Relaxed structures: Fm-3m Ag(110) on I4/mcm RbN3(100)

8 cells of Ag(110) on 2 of RbN3(100), with [1-12] along [011]; the film is strained by +1.1% and −3.5% in the plane and +1.6% along its normal. The learned potential PET-MAD placed the film on the substrate, for up to three pairs of terminations. DFT then relaxed up to 6 Å on each side of the interface, with the rest of the substrate held and the rest of the film rigid, and the same atoms of each slab alone.

The interface (Ag64N72Rb24), relaxed in r2SCAN+rVV10:
160
Lattice="6.255 7.3573 0 -6.255 7.3573 0 0 0 43.2" pbc="T T F"
N -0.958 3.659 6.831
N -5.301 7.335 6.819
N 0.954 7.335 6.819
N -0.958 11.016 6.831
N -0.036 3.665 7.547
N -6.213 7.346 7.546
N 0.042 7.347 7.546
N -0.036 11.022 7.547
Rb -3.12 5.509 7.556
Rb 3.135 5.509 7.556
Rb -3.133 9.183 7.553
Rb 3.122 9.183 7.553
N 0.895 3.672 8.279
N -0.882 7.358 8.288
N 5.373 7.358 8.288
N 0.895 11.03 8.279
N -2.313 3.668 9.839
N -3.943 7.345 9.84
N 2.312 7.345 9.84
N -2.313 11.026 9.839
Rb 0 1.836 10.633
Rb -0.002 5.514 10.63
Rb 0 9.193 10.633
Rb -0.002 12.872 10.63
N 3.116 3.674 10.676
N -3.116 7.35 10.676
N 3.139 7.35 10.676
N 3.116 11.031 10.676
N 2.291 3.679 11.512
N -2.291 7.357 11.512
N 3.964 7.357 11.512
N 2.291 11.036 11.512
N -0.836 3.679 12.967
N -5.419 7.357 12.967
N 0.836 7.357 12.967
N -0.836 11.036 12.967
N 0 0 13.803
N 0 3.679 13.803
Rb -3.127 5.518 13.803
Rb 3.127 5.518 13.803
N 0 7.357 13.803
Rb -3.127 9.197 13.803
Rb 3.127 9.197 13.803
N 0 11.036 13.803
N 0.836 3.679 14.64
N -0.836 7.357 14.64
N 5.419 7.357 14.64
N 0.836 11.036 14.64
N -2.291 3.679 16.094
N -3.964 7.357 16.094
N 2.291 7.357 16.094
N -2.291 11.036 16.094
Rb 0 1.839 16.931
N -3.127 3.679 16.931
N 3.127 3.679 16.931
Rb 0 5.518 16.931
N -3.127 7.357 16.931
N 3.127 7.357 16.931
Rb 0 9.197 16.931
Rb 0 12.875 16.931
N 2.291 3.679 17.767
N -2.291 7.357 17.767
N 3.964 7.357 17.767
N 2.291 11.036 17.767
N 0.831 7.367 19.214
N -0.828 11.027 19.215
N -0.84 3.692 19.257
N -5.412 7.345 19.256
Rb 3.129 5.519 20.028
N 0.001 7.344 20.048
N 0.002 11.052 20.049
N 0.003 0.006 20.081
N 0 3.675 20.081
Rb -3.118 9.166 20.07
Rb 3.12 9.229 20.069
Rb -3.126 5.519 20.158
N 0.841 3.658 20.905
N -0.826 7.321 20.886
N 5.417 7.382 20.905
N 0.83 11.076 20.886
N 2.214 7.402 22.235
N -2.209 10.995 22.235
N -2.266 3.742 22.607
N -3.983 7.299 22.608
N 3.043 7.343 23.074
N -3.037 11.055 23.074
Rb 0.002 1.842 23.185
Rb 0.115 5.519 23.21
Rb 0.003 9.2 23.152
Rb -0.109 12.879 23.211
N -3.041 7.372 23.311
N 3.048 11.027 23.311
N 2.407 3.76 23.924
N 3.854 7.281 23.923
N -2.096 7.447 24.01
N 2.103 10.954 24.01
Ag 3.464 4.113 26.164
Ag 2.804 6.93 26.164
Ag -2.037 8.699 26.2
Ag 2.05 9.701 26.2
Ag -0.413 3.23 26.335
Ag -1.236 5.946 26.303
Ag -5.828 7.814 26.335
Ag 1.25 12.454 26.302
Ag 0.423 7.84 27.497
Ag -0.41 10.561 27.497
Ag 1.187 5.108 27.578
Ag -1.173 13.293 27.578
Ag 1.951 2.311 27.661
Ag -2.725 4.137 27.713
Ag -3.516 6.907 27.713
Ag 4.317 8.732 27.66
Ag -1.129 6.002 29.139
Ag 2.742 6.901 29.077
Ag -1.906 8.742 29.085
Ag 1.919 9.658 29.084
Ag -2.728 11.5 29.077
Ag 1.143 12.399 29.139
Ag 0.371 0.455 29.17
Ag -0.358 3.231 29.17
Ag -2.736 4.143 30.577
Ag 1.203 5.068 30.566
Ag 5.066 5.976 30.566
Ag -3.506 6.9 30.577
Ag 0.414 7.825 30.561
Ag 4.28 8.746 30.57
Ag -4.266 9.654 30.57
Ag -0.4 10.576 30.561
Ag -0.384 3.223 32.026
Ag -1.166 5.981 32.026
Ag 2.744 6.901 32.026
Ag -5.857 7.821 32.026
Ag -1.948 8.741 32.026
Ag 1.962 9.66 32.026
Ag -2.73 11.499 32.026
Ag 1.18 12.419 32.026
Ag -2.731 4.14 33.478
Ag 1.178 5.059 33.478
Ag -3.513 6.899 33.478
Ag 0.396 7.818 33.478
Ag 4.306 8.738 33.478
Ag -4.295 9.658 33.478
Ag -0.385 10.577 33.478
Ag -1.167 13.336 33.478
Ag -0.386 3.219 34.984
Ag -1.168 5.977 34.984
Ag 2.742 6.897 34.984
Ag -5.859 7.817 34.984
Ag -1.95 8.736 34.984
Ag 1.96 9.656 34.984
Ag -2.732 11.495 34.984
Ag 1.178 12.415 34.984
Ag -2.735 4.139 36.351
Ag 1.175 5.058 36.351
Ag -3.516 6.898 36.351
Ag 0.393 7.817 36.351
Ag 4.302 8.737 36.351
Ag -4.298 9.657 36.351
Ag -0.389 10.576 36.351
Ag -1.171 13.335 36.351

The strained slab of Fm-3m Ag(110) alone (Ag64), relaxed in r2SCAN+rVV10:
64
Lattice="6.255 7.3573 0 -6.255 7.3573 0 0 0 24" pbc="T T F"
Ag 0.396 0.465 6.94
Ag -0.386 3.224 6.94
Ag 3.524 4.144 6.94
Ag -1.168 5.983 6.94
Ag 2.742 6.903 6.94
Ag -1.949 8.742 6.94
Ag 1.96 9.662 6.94
Ag 1.178 12.421 6.94
Ag -2.729 4.143 8.307
Ag 1.18 5.062 8.307
Ag -3.511 6.902 8.307
Ag 0.398 7.821 8.307
Ag 4.308 8.741 8.307
Ag -4.293 9.661 8.307
Ag -0.384 10.58 8.307
Ag -1.166 13.339 8.307
Ag -0.383 3.224 9.812
Ag -1.164 5.983 9.812
Ag 2.745 6.902 9.812
Ag -5.856 7.822 9.812
Ag -1.946 8.742 9.812
Ag 1.963 9.661 9.812
Ag -2.728 11.501 9.812
Ag 1.181 12.42 9.812
Ag -2.727 4.143 11.264
Ag 1.182 5.063 11.264
Ag -3.509 6.902 11.264
Ag 0.4 7.822 11.264
Ag 4.31 8.741 11.264
Ag -4.291 9.661 11.264
Ag -0.382 10.581 11.264
Ag -1.164 13.339 11.264
Ag -0.382 3.223 12.734
Ag -1.164 5.982 12.734
Ag 2.746 6.902 12.734
Ag -5.855 7.821 12.734
Ag -1.945 8.741 12.734
Ag 1.964 9.661 12.734
Ag -2.727 11.5 12.734
Ag 1.182 12.419 12.734
Ag -2.729 4.14 14.187
Ag 1.181 5.06 14.187
Ag -3.511 6.899 14.187
Ag 0.399 7.819 14.187
Ag 4.308 8.739 14.187
Ag -4.293 9.658 14.187
Ag -0.383 10.578 14.187
Ag -1.165 13.337 14.187
Ag -0.384 3.219 15.693
Ag -1.165 5.978 15.693
Ag 2.744 6.898 15.693
Ag -5.857 7.817 15.693
Ag -1.947 8.737 15.693
Ag 1.962 9.656 15.693
Ag -2.729 11.496 15.693
Ag 1.18 12.415 15.693
Ag -2.732 4.139 17.06
Ag 1.177 5.059 17.06
Ag -3.514 6.898 17.06
Ag 0.395 7.818 17.06
Ag 4.305 8.737 17.06
Ag -4.296 9.657 17.06
Ag -0.387 10.577 17.06
Ag -1.169 13.336 17.06
